Relaxed point defects in Al5Sb3Te3 (Cm)

Each is one defect in a periodic cell, named by the atoms that it adds and removes. Nearby atoms may have rearranged, and its site needn't be the most stable one. Unless it was free, the lattice is the bulk crystal's, which may come from another functional.

One Te vacancy (Al30Sb18Te17), relaxed in r2SCAN+rVV10:
65
Lattice="-11.1126 -6.4189 0.0071 -11.1126 6.4189 0.0071 -17.2703 0 -13.9832" pbc="T T T"
Te -32.158 -0.04 -11.462
Te -17.344 -0.048 -11.471
Sb -21.047 -2.183 -11.399
Sb -28.465 2.087 -11.398
Sb -21.115 2.064 -11.418
Sb -24.745 4.198 -11.443
Sb -24.803 -4.287 -11.321
Sb -28.426 -2.227 -11.314
Te -24.949 -0.318 -11.103
Al -22.289 -4.333 -10.467
Al -18.55 -2.17 -10.452
Al -25.967 2.043 -10.452
Al -18.629 2.066 -10.468
Al -22.271 4.247 -10.465
Al -29.708 -0.07 -10.375
Al -22.388 -0.08 -10.418
Al -14.873 -0.083 -10.401
Al -26.168 -2.479 -9.784
Te -22.231 -4.399 -7.789
Te -18.575 -2.039 -7.8
Sb -29.305 -0.058 -7.789
Sb -21.96 0.108 -7.834
Sb -14.563 0.104 -7.819
Te -18.538 2.021 -7.82
Te -26 2.108 -7.79
Te -22.28 4.419 -7.817
Al -15.856 2.425 -7.521
Al -19.615 -4.391 -7.072
Al -15.989 -1.962 -7.069
Al -19.696 4.323 -7.104
Al -23.44 2.141 -7.046
Al -23.031 -2.033 -6.949
Sb -16.025 2.247 -4.669
Te -27.171 0.032 -4.509
Te -19.777 0.038 -4.491
Te -12.354 0.007 -4.474
Sb -19.774 -4.29 -4.391
Sb -16.078 -2.071 -4.382
Sb -23.482 2.169 -4.367
Sb -19.769 4.304 -4.406
Sb -23.475 -2.102 -4.35
Al -17.276 -4.258 -3.47
Al -17.3 0.141 -3.461
Al -13.62 2.138 -3.516
Al -17.254 4.292 -3.498
Al -20.949 -2.108 -3.448
Al -13.589 -2.095 -3.421
Al -24.766 0.045 -3.357
Al -20.98 2.16 -3.437
Al -9.926 -0.003 -3.339
Te -13.645 2.045 -0.861
Te -9.933 -4.385 -0.799
Te -13.616 -2.022 -0.767
Te -6.229 -2.007 -0.845
Sb -2.19 0 -0.785
Sb -17.014 0.082 -0.832
Te -6.229 2.04 -0.834
Te -9.921 4.395 -0.819
Sb -9.584 0.002 -0.743
Al -14.768 -4.352 -0.106
Al -18.437 -2.03 -0.139
Al -11.067 2.063 -0.107
Al -14.777 4.355 -0.102
Al -11.028 -2.071 -0.022
Al -18.484 2.113 -0.035
